Relaxed structures from a DFT study of an adlayer of N(CH3)3 on Al-terminated Al3Ta(110)

They can include metastable forms and reference structures, such as a clean host or a free molecule. Learned potentials proposed many of the starting structures, and made any amorphous part.

A slab (Al66C3H9NTa18), relaxed in rev-vdW-DF2 with the first 48 atoms held:
97
Lattice="10.8783 0 0 -2.7196 12.8247 0 0 0 25" pbc="T T F"
Al 1.36 2.138 6
Al 4.079 2.138 6
Al 6.799 2.138 6
Al 9.518 2.138 6
Al -1.36 6.412 6
Al 1.36 6.412 6
Al 4.079 6.412 6
Al 6.799 6.412 6
Al -1.36 10.687 6
Al 1.36 10.687 6
Al 4.079 10.687 6
Al 6.799 10.687 6
Al 0 0 7.36
Ta 2.72 0 7.36
Al 5.439 0 7.36
Ta 8.159 0 7.36
Ta 0 4.275 7.36
Al 2.72 4.275 7.36
Ta 5.439 4.275 7.36
Al 8.159 4.275 7.36
Al 0 8.55 7.36
Ta 2.72 8.55 7.36
Al 5.439 8.55 7.36
Ta 8.159 8.55 7.36
Al 1.36 2.138 8.72
Al 4.079 2.138 8.72
Al 6.799 2.138 8.72
Al 9.518 2.138 8.72
Al -1.36 6.412 8.72
Al 1.36 6.412 8.72
Al 4.079 6.412 8.72
Al 6.799 6.412 8.72
Al -1.36 10.687 8.72
Al 1.36 10.687 8.72
Al 4.079 10.687 8.72
Al 6.799 10.687 8.72
Ta 0 0 10.079
Al 2.72 0 10.079
Ta 5.439 0 10.079
Al 8.159 0 10.079
Al 0 4.275 10.079
Ta 2.72 4.275 10.079
Al 5.439 4.275 10.079
Ta 8.159 4.275 10.079
Ta 0 8.55 10.079
Al 2.72 8.55 10.079
Ta 5.439 8.55 10.079
Al 8.159 8.55 10.079
Al 1.359 2.134 11.41
Al 4.079 2.137 11.415
Al 6.799 2.142 11.411
Al 9.516 2.138 11.414
Al 1.361 6.412 11.411
Al 4.082 6.409 11.384
Al 9.516 6.415 11.39
Al -1.359 10.688 11.414
Al 1.36 10.69 11.41
Al 4.082 10.687 11.415
Al 6.798 10.683 11.413
Al 6.799 6.412 11.451
Ta 2.72 0 12.787
Ta 8.158 0.001 12.789
Ta -0.003 4.272 12.786
Ta 5.434 4.285 12.792
Ta 8.165 8.543 12.786
Ta 2.722 8.551 12.786
Al 0 0.001 13.001
Al 5.439 0 13.002
Al 2.711 4.26 12.992
Al 8.148 4.301 13.021
Al 5.45 8.526 13.029
Al 0.007 8.561 12.992
Al 6.798 2.138 14.044
Al 9.515 2.141 14.049
Al -1.34 6.425 13.991
Al 1.36 6.413 14.046
Al 4.059 6.395 13.979
Al -1.362 10.685 14.048
Al 6.8 10.688 14.048
Al 1.361 2.134 14.051
Al 4.082 2.142 14.051
Al 1.359 10.69 14.05
Al 4.083 10.685 14.05
Al 6.8 6.418 14.221
N 6.824 6.42 16.416
H 6.726 4.309 16.476
H 8.381 4.98 16.455
H 4.822 5.765 16.629
H 8.705 7.394 16.556
H 5.041 7.546 16.634
H 7.3 8.479 16.561
C 7.367 5.114 16.86
C 7.679 7.516 16.929
C 5.463 6.589 16.973
H 7.402 5.071 17.963
H 7.683 7.506 18.033
H 5.501 6.579 18.078

A slab (Al66C3H9NTa18), relaxed in rev-vdW-DF2 with the first 48 atoms held:
97
Lattice="10.8783 0 0 -2.7196 12.8247 0 0 0 25" pbc="T T F"
Al 1.36 2.138 6
Al 4.079 2.138 6
Al 6.799 2.138 6
Al 9.518 2.138 6
Al -1.36 6.412 6
Al 1.36 6.412 6
Al 4.079 6.412 6
Al 6.799 6.412 6
Al -1.36 10.687 6
Al 1.36 10.687 6
Al 4.079 10.687 6
Al 6.799 10.687 6
Al 0 0 7.36
Ta 2.72 0 7.36
Al 5.439 0 7.36
Ta 8.159 0 7.36
Ta 0 4.275 7.36
Al 2.72 4.275 7.36
Ta 5.439 4.275 7.36
Al 8.159 4.275 7.36
Al 0 8.55 7.36
Ta 2.72 8.55 7.36
Al 5.439 8.55 7.36
Ta 8.159 8.55 7.36
Al 1.36 2.138 8.72
Al 4.079 2.138 8.72
Al 6.799 2.138 8.72
Al 9.518 2.138 8.72
Al -1.36 6.412 8.72
Al 1.36 6.412 8.72
Al 4.079 6.412 8.72
Al 6.799 6.412 8.72
Al -1.36 10.687 8.72
Al 1.36 10.687 8.72
Al 4.079 10.687 8.72
Al 6.799 10.687 8.72
Ta 0 0 10.079
Al 2.72 0 10.079
Ta 5.439 0 10.079
Al 8.159 0 10.079
Al 0 4.275 10.079
Ta 2.72 4.275 10.079
Al 5.439 4.275 10.079
Ta 8.159 4.275 10.079
Ta 0 8.55 10.079
Al 2.72 8.55 10.079
Ta 5.439 8.55 10.079
Al 8.159 8.55 10.079
Al 1.357 2.141 11.389
Al 4.079 2.137 11.411
Al 6.801 2.135 11.384
Al 1.36 6.413 11.414
Al 4.08 6.415 11.41
Al 6.801 6.412 11.415
Al 9.518 6.408 11.413
Al -1.362 10.687 11.414
Al 1.359 10.684 11.411
Al 4.078 10.686 11.414
Al 6.799 10.691 11.413
Al 9.519 2.137 11.451
Ta 8.152 0.008 12.787
Ta 0.006 4.265 12.791
Ta 5.441 4.277 12.787
Ta 2.719 8.549 12.787
Ta 8.159 8.55 12.789
Ta -0.003 12.823 12.785
Al 10.868 0.024 13.015
Al 8.171 4.249 13.035
Al 2.727 4.288 12.99
Al 5.439 8.55 13.002
Al -0.001 8.551 13.002
Al 2.711 12.811 12.993
Al 4.077 2.137 14.046
Al 6.776 2.122 13.979
Al 1.377 2.155 13.989
Al -1.359 6.413 14.047
Al 1.357 6.409 14.049
Al 6.803 6.41 14.05
Al -1.364 10.691 14.05
Al 4.08 10.691 14.05
Al 6.797 10.689 14.047
Al 4.078 6.415 14.051
Al 1.359 10.684 14.051
Al 9.509 2.12 14.222
H 10.215 0.056 16.426
N 9.529 2.06 16.416
H 0.627 1.288 16.514
H 0.042 3.656 16.513
H 7.875 0.746 16.572
H 9.212 4.143 16.612
H 7.468 2.486 16.677
C 10.495 1.027 16.86
C 9.942 3.386 16.933
C 8.199 1.718 16.969
H 10.497 0.956 17.962
H 9.996 3.365 18.036
H 8.249 1.674 18.072

A slab (Al66C3H9NTa18), relaxed in rev-vdW-DF2 with the first 48 atoms held:
97
Lattice="10.8783 0 0 -2.7196 12.8247 0 0 0 25" pbc="T T F"
Al 1.36 2.138 6
Al 4.079 2.138 6
Al 6.799 2.138 6
Al 9.518 2.138 6
Al -1.36 6.412 6
Al 1.36 6.412 6
Al 4.079 6.412 6
Al 6.799 6.412 6
Al -1.36 10.687 6
Al 1.36 10.687 6
Al 4.079 10.687 6
Al 6.799 10.687 6
Al 0 0 7.36
Ta 2.72 0 7.36
Al 5.439 0 7.36
Ta 8.159 0 7.36
Ta 0 4.275 7.36
Al 2.72 4.275 7.36
Ta 5.439 4.275 7.36
Al 8.159 4.275 7.36
Al 0 8.55 7.36
Ta 2.72 8.55 7.36
Al 5.439 8.55 7.36
Ta 8.159 8.55 7.36
Al 1.36 2.138 8.72
Al 4.079 2.138 8.72
Al 6.799 2.138 8.72
Al 9.518 2.138 8.72
Al -1.36 6.412 8.72
Al 1.36 6.412 8.72
Al 4.079 6.412 8.72
Al 6.799 6.412 8.72
Al -1.36 10.687 8.72
Al 1.36 10.687 8.72
Al 4.079 10.687 8.72
Al 6.799 10.687 8.72
Ta 0 0 10.079
Al 2.72 0 10.079
Ta 5.439 0 10.079
Al 8.159 0 10.079
Al 0 4.275 10.079
Ta 2.72 4.275 10.079
Al 5.439 4.275 10.079
Ta 8.159 4.275 10.079
Ta 0 8.55 10.079
Al 2.72 8.55 10.079
Ta 5.439 8.55 10.079
Al 8.159 8.55 10.079
Al 1.36 2.141 11.414
Al 4.077 2.138 11.415
Al 6.798 2.134 11.41
Al 9.517 2.136 11.413
Al -1.358 6.41 11.387
Al 1.359 6.412 11.45
Al 4.077 6.415 11.386
Al 6.798 6.412 11.411
Al -1.357 10.686 11.415
Al 1.36 10.682 11.412
Al 4.08 10.688 11.415
Al 6.8 10.691 11.41
Ta 2.72 0 12.789
Ta 8.158 -0.001 12.787
Ta -0.007 4.282 12.785
Ta 5.436 4.274 12.785
Ta 2.725 8.539 12.793
Ta 8.161 8.553 12.787
Al 0.001 0 13.002
Al 5.439 0.001 13.002
Al 2.709 4.298 13.018
Al 8.151 4.263 12.993
Al 0.012 8.523 13.031
Al 5.447 8.564 12.991
Al 9.519 2.14 14.048
Al 4.096 6.431 13.984
Al 6.797 6.411 14.046
Al 9.496 6.4 13.984
Al -1.356 10.684 14.049
Al 1.36 10.687 14.046
Al 1.358 2.14 14.051
Al 4.076 2.141 14.05
Al 6.798 2.135 14.051
Al 4.076 10.683 14.05
Al 6.798 10.691 14.051
Al 1.35 6.39 14.219
N 1.348 6.326 16.411
H 0.132 4.593 16.513
H 2.602 4.618 16.482
H 0.429 8.229 16.547
H 2.212 8.256 16.508
H -0.753 6.136 16.638
H 3.457 6.188 16.593
C 0.165 5.607 16.935
C 2.56 5.633 16.904
C 1.337 7.723 16.906
H 0.211 5.561 18.038
H 2.544 5.576 18.007
H 1.357 7.737 18.011

A slab (Al66C3H9NTa18), relaxed in rev-vdW-DF2 with the first 48 atoms held:
97
Lattice="10.8783 0 0 -2.7196 12.8247 0 0 0 25" pbc="T T F"
Al 1.36 2.138 6
Al 4.079 2.138 6
Al 6.799 2.138 6
Al 9.518 2.138 6
Al -1.36 6.412 6
Al 1.36 6.412 6
Al 4.079 6.412 6
Al 6.799 6.412 6
Al -1.36 10.687 6
Al 1.36 10.687 6
Al 4.079 10.687 6
Al 6.799 10.687 6
Al 0 0 7.36
Ta 2.72 0 7.36
Al 5.439 0 7.36
Ta 8.159 0 7.36
Ta 0 4.275 7.36
Al 2.72 4.275 7.36
Ta 5.439 4.275 7.36
Al 8.159 4.275 7.36
Al 0 8.55 7.36
Ta 2.72 8.55 7.36
Al 5.439 8.55 7.36
Ta 8.159 8.55 7.36
Al 1.36 2.138 8.72
Al 4.079 2.138 8.72
Al 6.799 2.138 8.72
Al 9.518 2.138 8.72
Al -1.36 6.412 8.72
Al 1.36 6.412 8.72
Al 4.079 6.412 8.72
Al 6.799 6.412 8.72
Al -1.36 10.687 8.72
Al 1.36 10.687 8.72
Al 4.079 10.687 8.72
Al 6.799 10.687 8.72
Ta 0 0 10.079
Al 2.72 0 10.079
Ta 5.439 0 10.079
Al 8.159 0 10.079
Al 0 4.275 10.079
Ta 2.72 4.275 10.079
Al 5.439 4.275 10.079
Ta 8.159 4.275 10.079
Ta 0 8.55 10.079
Al 2.72 8.55 10.079
Ta 5.439 8.55 10.079
Al 8.159 8.55 10.079
Al 1.358 2.14 11.39
Al 4.08 2.137 11.411
Al 6.802 2.134 11.385
Al 1.361 6.413 11.413
Al 4.08 6.415 11.41
Al 6.801 6.412 11.415
Al 9.518 6.409 11.414
Al -1.362 10.688 11.414
Al 1.359 10.684 11.41
Al 4.079 10.687 11.415
Al 6.799 10.692 11.411
Al 9.519 2.138 11.45
Ta 8.153 0.011 12.792
Ta 0.006 4.268 12.786
Ta 5.442 4.276 12.786
Ta 2.72 8.55 12.787
Ta 8.158 8.55 12.789
Ta -0.002 12.822 12.786
Al 10.867 0.026 13.023
Al 2.726 4.286 12.992
Al 8.17 4.252 13.027
Al 5.439 8.549 13.002
Al 0 8.55 13.001
Al 2.712 12.81 12.992
Al 1.38 2.15 13.991
Al 4.08 2.138 14.046
Al 6.779 2.119 13.98
Al -1.359 6.413 14.049
Al 1.358 6.41 14.048
Al -1.364 10.691 14.049
Al 6.798 10.688 14.044
Al 4.079 6.414 14.05
Al 6.802 6.41 14.05
Al 1.361 10.684 14.051
Al 4.082 10.692 14.051
Al 9.522 2.148 14.221
N 9.542 2.165 16.415
H 9.279 0.067 16.483
H 0.102 0.608 16.465
H -0.692 4.179 16.544
H 7.495 1.667 16.63
H 0.617 2.98 16.574
H 7.848 3.426 16.606
C 9.979 0.822 16.867
C -0.402 3.192 16.928
C 8.196 2.446 16.963
H 10.008 0.781 17.971
H -0.414 3.195 18.033
H 8.229 2.45 18.067

A slab (Al66C6H18N2Ta18), relaxed in rev-vdW-DF2 with the first 48 atoms held:
110
Lattice="10.8783 0 0 -2.7196 12.8247 0 0 0 25" pbc="T T F"
Al 1.36 2.138 6
Al 4.079 2.138 6
Al 6.799 2.138 6
Al 9.518 2.138 6
Al -1.36 6.412 6
Al 1.36 6.412 6
Al 4.079 6.412 6
Al 6.799 6.412 6
Al -1.36 10.687 6
Al 1.36 10.687 6
Al 4.079 10.687 6
Al 6.799 10.687 6
Al 0 0 7.36
Ta 2.72 0 7.36
Al 5.439 0 7.36
Ta 8.159 0 7.36
Ta 0 4.275 7.36
Al 2.72 4.275 7.36
Ta 5.439 4.275 7.36
Al 8.159 4.275 7.36
Al 0 8.55 7.36
Ta 2.72 8.55 7.36
Al 5.439 8.55 7.36
Ta 8.159 8.55 7.36
Al 1.36 2.138 8.72
Al 4.079 2.138 8.72
Al 6.799 2.138 8.72
Al 9.518 2.138 8.72
Al -1.36 6.412 8.72
Al 1.36 6.412 8.72
Al 4.079 6.412 8.72
Al 6.799 6.412 8.72
Al -1.36 10.687 8.72
Al 1.36 10.687 8.72
Al 4.079 10.687 8.72
Al 6.799 10.687 8.72
Ta 0 0 10.079
Al 2.72 0 10.079
Ta 5.439 0 10.079
Al 8.159 0 10.079
Al 0 4.275 10.079
Ta 2.72 4.275 10.079
Al 5.439 4.275 10.079
Ta 8.159 4.275 10.079
Ta 0 8.55 10.079
Al 2.72 8.55 10.079
Ta 5.439 8.55 10.079
Al 8.159 8.55 10.079
Al 1.355 2.141 11.385
Al 4.079 2.134 11.416
Al 6.799 2.135 11.393
Al 9.517 2.141 11.445
Al -1.357 6.408 11.415
Al 1.361 6.418 11.416
Al 4.081 6.415 11.412
Al 6.802 6.408 11.414
Al -1.36 10.689 11.39
Al 1.359 10.684 11.443
Al 4.075 10.683 11.388
Al 6.799 10.69 11.414
Ta 8.15 0.007 12.779
Ta 0.005 4.264 12.793
Ta 5.442 4.278 12.787
Ta 8.162 8.546 12.787
Ta 2.725 8.561 12.791
Ta -0.009 12.817 12.781
Al 10.861 0.032 13.012
Al 8.169 4.249 13.025
Al 2.728 4.289 12.991
Al 5.448 8.535 12.988
Al 0.012 8.574 13.031
Al 2.703 12.794 13.007
Al 6.772 2.123 13.992
Al 1.382 2.151 13.978
Al -1.354 6.413 14.048
Al -1.385 10.701 13.985
Al 4.099 10.672 13.981
Al 6.797 10.689 14.05
Al 4.077 2.134 14.053
Al 1.358 6.407 14.05
Al 4.073 6.421 14.053
Al 6.802 6.406 14.052
Al 9.512 2.121 14.205
Al 1.351 10.709 14.206
N 9.494 2.064 16.424
N 1.357 10.792 16.422
H 8.693 0.107 16.504
H 8.18 3.722 16.495
H 9.916 4.133 16.513
H 2.286 8.894 16.515
H 0.089 12.483 16.512
H 2.547 12.542 16.462
H 0.203 0.673 16.562
H 7.486 1.409 16.583
H 0.696 2.395 16.631
H 0.505 8.862 16.57
H 3.46 11.006 16.583
H -0.746 10.912 16.651
C 8.486 1.103 16.921
C 9.162 3.429 16.893
C 1.398 9.399 16.922
C 0.154 11.473 16.944
C 2.546 11.532 16.898
C -0.063 1.667 16.952
H 8.508 1.07 18.026
H 9.139 3.461 17.998
H 1.427 9.387 18.027
H 0.2 11.53 18.048
H 2.536 11.601 18.002
H -0.086 1.637 18.058

A slab (Al66C6H18N2Ta18), relaxed in rev-vdW-DF2 with the first 48 atoms held:
110
Lattice="10.8783 0 0 -2.7196 12.8247 0 0 0 25" pbc="T T F"
Al 1.36 2.138 6
Al 4.079 2.138 6
Al 6.799 2.138 6
Al 9.518 2.138 6
Al -1.36 6.412 6
Al 1.36 6.412 6
Al 4.079 6.412 6
Al 6.799 6.412 6
Al -1.36 10.687 6
Al 1.36 10.687 6
Al 4.079 10.687 6
Al 6.799 10.687 6
Al 0 0 7.36
Ta 2.72 0 7.36
Al 5.439 0 7.36
Ta 8.159 0 7.36
Ta 0 4.275 7.36
Al 2.72 4.275 7.36
Ta 5.439 4.275 7.36
Al 8.159 4.275 7.36
Al 0 8.55 7.36
Ta 2.72 8.55 7.36
Al 5.439 8.55 7.36
Ta 8.159 8.55 7.36
Al 1.36 2.138 8.72
Al 4.079 2.138 8.72
Al 6.799 2.138 8.72
Al 9.518 2.138 8.72
Al -1.36 6.412 8.72
Al 1.36 6.412 8.72
Al 4.079 6.412 8.72
Al 6.799 6.412 8.72
Al -1.36 10.687 8.72
Al 1.36 10.687 8.72
Al 4.079 10.687 8.72
Al 6.799 10.687 8.72
Ta 0 0 10.079
Al 2.72 0 10.079
Ta 5.439 0 10.079
Al 8.159 0 10.079
Al 0 4.275 10.079
Ta 2.72 4.275 10.079
Al 5.439 4.275 10.079
Ta 8.159 4.275 10.079
Ta 0 8.55 10.079
Al 2.72 8.55 10.079
Ta 5.439 8.55 10.079
Al 8.159 8.55 10.079
Al 1.357 2.14 11.391
Al 4.08 2.133 11.412
Al 6.799 2.134 11.388
Al 9.518 2.141 11.445
Al -1.359 6.409 11.417
Al 1.36 6.417 11.416
Al 4.081 6.414 11.411
Al 6.802 6.409 11.414
Al -1.359 10.691 11.389
Al 1.36 10.684 11.443
Al 4.077 10.684 11.391
Al 6.8 10.692 11.411
Ta 8.152 0.015 12.79
Ta 0.005 4.268 12.785
Ta 5.443 4.275 12.785
Ta 8.162 8.55 12.786
Ta 2.727 8.557 12.783
Ta -0.007 12.81 12.79
Al 10.861 0.04 13.012
Al 2.726 4.286 12.992
Al 8.169 4.254 13.023
Al 5.446 8.539 12.991
Al 0.01 8.571 13.019
Al 2.701 12.786 13.018
Al 1.387 2.144 13.991
Al 4.081 2.138 14.046
Al 6.774 2.117 13.982
Al 4.077 6.418 14.048
Al -1.381 10.709 13.983
Al 4.105 10.682 13.988
Al 6.801 10.687 14.044
Al -1.353 6.414 14.053
Al 1.36 6.411 14.051
Al 6.803 6.409 14.053
Al 9.525 2.155 14.207
Al 1.371 10.665 14.207
N 9.551 2.18 16.421
N 1.384 10.617 16.418
H 9.198 0.097 16.481
H 0.041 0.566 16.457
H -0.593 4.163 16.535
H 2.387 8.754 16.52
H -0.061 9.072 16.542
H 2.522 12.398 16.495
H 0.755 12.634 16.49
H 7.484 1.776 16.632
H 0.66 2.905 16.575
H 7.915 3.514 16.602
H 3.45 10.176 16.609
H -0.722 10.733 16.615
C 9.93 0.82 16.868
C -0.348 3.166 16.928
C 2.481 9.768 16.933
C 0.106 10.084 16.937
C 1.569 12.009 16.885
C 8.22 2.523 16.966
H 9.961 0.773 17.972
H -0.36 3.176 18.033
H 2.448 9.738 18.037
H 0.126 10.053 18.042
H 1.575 12.048 17.99
H 8.25 2.529 18.071

A slab (Al66C6H18N2Ta18), relaxed in rev-vdW-DF2 with the first 48 atoms held:
110
Lattice="10.8783 0 0 -2.7196 12.8247 0 0 0 25" pbc="T T F"
Al 1.36 2.138 6
Al 4.079 2.138 6
Al 6.799 2.138 6
Al 9.518 2.138 6
Al -1.36 6.412 6
Al 1.36 6.412 6
Al 4.079 6.412 6
Al 6.799 6.412 6
Al -1.36 10.687 6
Al 1.36 10.687 6
Al 4.079 10.687 6
Al 6.799 10.687 6
Al 0 0 7.36
Ta 2.72 0 7.36
Al 5.439 0 7.36
Ta 8.159 0 7.36
Ta 0 4.275 7.36
Al 2.72 4.275 7.36
Ta 5.439 4.275 7.36
Al 8.159 4.275 7.36
Al 0 8.55 7.36
Ta 2.72 8.55 7.36
Al 5.439 8.55 7.36
Ta 8.159 8.55 7.36
Al 1.36 2.138 8.72
Al 4.079 2.138 8.72
Al 6.799 2.138 8.72
Al 9.518 2.138 8.72
Al -1.36 6.412 8.72
Al 1.36 6.412 8.72
Al 4.079 6.412 8.72
Al 6.799 6.412 8.72
Al -1.36 10.687 8.72
Al 1.36 10.687 8.72
Al 4.079 10.687 8.72
Al 6.799 10.687 8.72
Ta 0 0 10.079
Al 2.72 0 10.079
Ta 5.439 0 10.079
Al 8.159 0 10.079
Al 0 4.275 10.079
Ta 2.72 4.275 10.079
Al 5.439 4.275 10.079
Ta 8.159 4.275 10.079
Ta 0 8.55 10.079
Al 2.72 8.55 10.079
Ta 5.439 8.55 10.079
Al 8.159 8.55 10.079
Al 1.36 2.141 11.415
Al 4.079 2.14 11.391
Al 6.798 2.134 11.443
Al 9.514 2.133 11.387
Al -1.36 6.41 11.391
Al 1.358 6.416 11.445
Al 4.075 6.416 11.385
Al 6.798 6.409 11.416
Al -1.357 10.683 11.414
Al 1.362 10.683 11.415
Al 4.08 10.693 11.416
Al 6.8 10.69 11.412
Ta 8.164 0.012 12.792
Ta -0.009 4.282 12.78
Ta 5.43 4.268 12.78
Ta 2.724 8.539 12.793
Ta 8.161 8.553 12.787
Ta 0.002 12.821 12.787
Al 5.45 0.025 13.029
Al 8.142 4.244 13.009
Al 2.703 4.307 13.01
Al 0.011 8.524 13.027
Al 5.447 8.565 12.991
Al -2.711 12.81 12.989
Al 9.538 2.123 13.979
Al 4.054 2.151 13.988
Al 4.101 6.428 13.979
Al 9.491 6.399 13.99
Al 1.365 10.689 14.048
Al 1.357 2.14 14.051
Al 6.796 6.41 14.052
Al -1.357 10.681 14.052
Al 4.076 10.683 14.05
Al 6.792 10.697 14.053
Al 6.79 2.159 14.205
Al 1.351 6.394 14.204
N 6.787 2.239 16.422
N 1.34 6.329 16.422
H 7.51 0.255 16.52
H 5.734 0.408 16.542
H 8.155 3.852 16.495
H 5.701 4.054 16.498
H 0.344 4.463 16.502
H 2.789 4.789 16.519
H 0.197 8.106 16.522
H 1.964 8.347 16.51
H 8.897 2.225 16.609
H 4.705 2.582 16.625
H -0.722 5.884 16.613
H 3.444 6.455 16.621
C 6.672 0.847 16.913
C 8.041 2.843 16.919
C 5.656 3.045 16.931
C 0.248 5.471 16.929
C 2.621 5.795 16.932
C 1.153 7.717 16.902
H 6.679 0.827 18.018
H 8.025 2.902 18.024
H 5.696 3.096 18.035
H 0.282 5.429 18.034
H 2.602 5.744 18.037
H 1.152 7.746 18.007

A slab (Al66C6H18N2Ta18), relaxed in rev-vdW-DF2 with the first 48 atoms held:
110
Lattice="10.8783 0 0 -2.7196 12.8247 0 0 0 25" pbc="T T F"
Al 1.36 2.138 6
Al 4.079 2.138 6
Al 6.799 2.138 6
Al 9.518 2.138 6
Al -1.36 6.412 6
Al 1.36 6.412 6
Al 4.079 6.412 6
Al 6.799 6.412 6
Al -1.36 10.687 6
Al 1.36 10.687 6
Al 4.079 10.687 6
Al 6.799 10.687 6
Al 0 0 7.36
Ta 2.72 0 7.36
Al 5.439 0 7.36
Ta 8.159 0 7.36
Ta 0 4.275 7.36
Al 2.72 4.275 7.36
Ta 5.439 4.275 7.36
Al 8.159 4.275 7.36
Al 0 8.55 7.36
Ta 2.72 8.55 7.36
Al 5.439 8.55 7.36
Ta 8.159 8.55 7.36
Al 1.36 2.138 8.72
Al 4.079 2.138 8.72
Al 6.799 2.138 8.72
Al 9.518 2.138 8.72
Al -1.36 6.412 8.72
Al 1.36 6.412 8.72
Al 4.079 6.412 8.72
Al 6.799 6.412 8.72
Al -1.36 10.687 8.72
Al 1.36 10.687 8.72
Al 4.079 10.687 8.72
Al 6.799 10.687 8.72
Ta 0 0 10.079
Al 2.72 0 10.079
Ta 5.439 0 10.079
Al 8.159 0 10.079
Al 0 4.275 10.079
Ta 2.72 4.275 10.079
Al 5.439 4.275 10.079
Ta 8.159 4.275 10.079
Ta 0 8.55 10.079
Al 2.72 8.55 10.079
Ta 5.439 8.55 10.079
Al 8.159 8.55 10.079
Al 1.357 2.14 11.391
Al 4.081 2.132 11.412
Al 6.799 2.134 11.388
Al 9.518 2.141 11.445
Al -1.358 6.409 11.418
Al 1.36 6.417 11.416
Al 4.081 6.414 11.41
Al 6.802 6.409 11.414
Al -1.359 10.691 11.389
Al 1.359 10.684 11.443
Al 4.076 10.684 11.391
Al 6.8 10.692 11.411
Ta 8.153 0.015 12.79
Ta 0.006 4.269 12.784
Ta 5.443 4.275 12.785
Ta 8.161 8.55 12.786
Ta 2.727 8.556 12.782
Ta -0.007 12.81 12.79
Al 10.861 0.04 13.013
Al 2.727 4.286 12.992
Al 8.169 4.255 13.021
Al 5.446 8.539 12.992
Al 0.01 8.57 13.018
Al 2.701 12.785 13.019
Al 1.388 2.143 13.99
Al 4.081 2.138 14.046
Al 6.775 2.117 13.982
Al 4.077 6.418 14.048
Al -1.381 10.709 13.983
Al 4.105 10.681 13.989
Al 6.801 10.687 14.044
Al -1.353 6.414 14.054
Al 1.361 6.41 14.05
Al 6.803 6.409 14.053
Al 9.527 2.158 14.206
Al 1.371 10.662 14.207
N 9.55 2.196 16.418
N 1.379 10.6 16.417
H 9.13 0.125 16.488
H -0.014 0.538 16.467
H -0.528 4.154 16.523
H 2.388 8.74 16.513
H -0.059 9.048 16.528
H 2.508 12.386 16.505
H 0.741 12.614 16.497
H 7.47 1.862 16.625
H 0.681 2.854 16.581
H 7.958 3.584 16.582
H 3.446 10.165 16.612
H -0.728 10.706 16.609
C 9.883 0.827 16.874
C -0.32 3.152 16.925
C 2.478 9.752 16.93
C 0.102 10.059 16.93
C 1.557 11.991 16.891
C 8.229 2.586 16.955
H 9.909 0.785 17.979
H -0.339 3.171 18.03
H 2.443 9.717 18.035
H 0.119 10.02 18.035
H 1.56 12.023 17.996
H 8.255 2.601 18.061

A slab (Al66C9H27N3Ta18), relaxed in rev-vdW-DF2 with the first 48 atoms held:
123
Lattice="10.8783 0 0 -2.7196 12.8247 0 0 0 25" pbc="T T F"
Al 1.36 2.138 6
Al 4.079 2.138 6
Al 6.799 2.138 6
Al 9.518 2.138 6
Al -1.36 6.412 6
Al 1.36 6.412 6
Al 4.079 6.412 6
Al 6.799 6.412 6
Al -1.36 10.687 6
Al 1.36 10.687 6
Al 4.079 10.687 6
Al 6.799 10.687 6
Al 0 0 7.36
Ta 2.72 0 7.36
Al 5.439 0 7.36
Ta 8.159 0 7.36
Ta 0 4.275 7.36
Al 2.72 4.275 7.36
Ta 5.439 4.275 7.36
Al 8.159 4.275 7.36
Al 0 8.55 7.36
Ta 2.72 8.55 7.36
Al 5.439 8.55 7.36
Ta 8.159 8.55 7.36
Al 1.36 2.138 8.72
Al 4.079 2.138 8.72
Al 6.799 2.138 8.72
Al 9.518 2.138 8.72
Al -1.36 6.412 8.72
Al 1.36 6.412 8.72
Al 4.079 6.412 8.72
Al 6.799 6.412 8.72
Al -1.36 10.687 8.72
Al 1.36 10.687 8.72
Al 4.079 10.687 8.72
Al 6.799 10.687 8.72
Ta 0 0 10.079
Al 2.72 0 10.079
Ta 5.439 0 10.079
Al 8.159 0 10.079
Al 0 4.275 10.079
Ta 2.72 4.275 10.079
Al 5.439 4.275 10.079
Ta 8.159 4.275 10.079
Ta 0 8.55 10.079
Al 2.72 8.55 10.079
Ta 5.439 8.55 10.079
Al 8.159 8.55 10.079
Al 1.36 2.138 11.439
Al 4.078 2.135 11.392
Al 6.8 2.138 11.415
Al 9.521 2.14 11.389
Al 1.359 6.408 11.416
Al 4.08 6.415 11.395
Al 6.795 6.417 11.447
Al 9.514 6.412 11.388
Al -1.36 10.69 11.419
Al 1.364 10.687 11.385
Al 4.084 10.682 11.446
Al 6.798 10.684 11.396
Ta 2.726 0.008 12.777
Ta -0.006 4.262 12.786
Ta 5.432 4.286 12.784
Ta 8.16 8.534 12.794
Ta 2.718 8.565 12.794
Ta 5.447 12.817 12.781
Al 0.015 0.028 13.011
Al 2.703 4.242 13.021
Al 8.145 4.305 12.991
Al -0.001 8.55 12.975
Al 2.733 12.799 12.992
Al 5.439 8.551 13.076
Al 4.105 2.128 13.988
Al 6.801 2.136 14.048
Al 9.497 2.156 13.982
Al -1.33 6.42 13.987
Al 4.057 6.4 13.993
Al 1.333 10.677 13.982
Al 6.821 10.7 13.996
Al 1.365 6.417 14.052
Al -1.364 10.684 14.057
Al 1.369 2.114 14.194
Al 6.798 6.382 14.2
Al 4.083 10.724 14.197
H 5.86 0.053 16.317
H 7.56 4.186 16.337
N 1.377 2.037 16.433
H 8.863 5.402 16.442
N 6.895 6.19 16.445
N 3.984 10.942 16.445
H 2.447 0.216 16.509
H 0.005 0.432 16.518
H 2.441 3.861 16.53
H 0.669 4.026 16.511
H 1.955 11.549 16.467
H 5.514 12.393 16.521
H 3.456 1.678 16.619
H 10.147 2.061 16.612
H 5.252 4.871 16.564
H 8.319 7.745 16.587
H 2.708 9.265 16.599
H 4.836 6.595 16.745
H 6.63 8.27 16.693
H 4.441 8.903 16.72
H 6.071 10.714 16.737
C 7.861 5.133 16.809
C 2.934 11.915 16.81
C 2.504 1.227 16.938
C 0.121 1.444 16.934
C 1.502 3.431 16.911
C 5.578 5.824 17.003
C 7.335 7.485 17.001
C 3.662 9.619 17.014
C 5.27 11.426 16.985
H 7.897 5.009 17.909
H 2.905 12.054 17.908
H 2.474 1.18 18.044
H 0.133 1.394 18.04
H 1.498 3.463 18.018
H 5.641 5.734 18.105
H 7.387 7.437 18.105
H 3.601 9.674 18.118
H 5.205 11.536 18.085
